Relaxed surfaces of Cd7S6P2O4F4 (P-4)

Miller indices refer to the conventional cell with roughly a = 4.2 Å, c = 25.6 Å. A slab's termination, or an adsorbate's site, needn't be the most stable one. Unless it was free, the lattice is the bulk crystal's, which may come from another functional.

A (001) slab (7 Cd, 4 F, 4 O, 2 P and 6 S atoms), relaxed in r2SCAN+rVV10:
23
Lattice="4.1736 0 0 0 4.1736 0 0 0 38.4365" pbc="T T F"
F 3.37 1.232 7.182
F 0.804 2.942 7.182
P 0 2.087 8.175
O 0.902 1.198 8.965
O 3.272 2.976 8.965
Cd 2.087 2.087 10.57
S 2.087 0 12.003
Cd 0 0 13.452
S 0 2.087 14.893
Cd 2.087 2.087 16.335
S 2.087 0 17.777
Cd 0 0 19.218
S 0 2.087 20.66
Cd 2.087 2.087 22.102
S 2.087 0 23.543
Cd 0 0 24.984
S 0 2.087 26.434
Cd 2.087 2.087 27.867
O 2.976 0.902 29.471
O 1.198 3.272 29.471
P 2.087 0 30.262
F 1.232 0.804 31.255
F 2.942 3.37 31.255

A (001) slab (14 Cd, 8 F, 8 O, 4 P and 12 S atoms), relaxed in r2SCAN+rVV10 with the first 24 atoms held:
46
Lattice="4.1736 0 0 0 4.1736 0 0 0 64.4627" pbc="T T F"
Cd 0 0 19.218
S 0 2.087 20.66
Cd 2.087 2.087 22.103
S 2.087 0 23.545
Cd 0 0 24.986
S 0 2.087 26.435
Cd 2.087 2.087 27.867
O 2.979 0.9 29.468
O 1.194 3.274 29.468
P 2.087 0 30.258
F 1.233 0.81 31.246
F 2.941 3.364 31.246
F 3.364 1.233 33.216
F 0.81 2.941 33.216
P 0 2.087 34.205
O 0.9 1.194 34.994
O 3.274 2.979 34.994
Cd 2.087 2.087 36.596
S 2.087 0 38.028
Cd 0 0 39.477
S 0 2.087 40.918
Cd 2.087 2.087 42.36
S 2.087 0 43.802
Cd 0 0 45.244
F 3.37 1.232 7.182
F 0.804 2.942 7.182
P 0 2.087 8.175
O 0.902 1.198 8.965
O 3.272 2.976 8.965
Cd 2.087 2.087 10.57
S 2.087 0 12.003
Cd 0 0 13.452
S 0 2.087 14.893
Cd 2.087 2.087 16.335
S 2.087 0 17.777
S 0 2.087 46.686
Cd 2.087 2.087 48.128
S 2.087 0 49.57
Cd 0 0 51.01
S 0 2.087 52.46
Cd 2.087 2.087 53.893
O 2.976 0.902 55.497
O 1.198 3.272 55.497
P 2.087 0 56.288
F 1.232 0.804 57.281
F 2.942 3.37 57.281
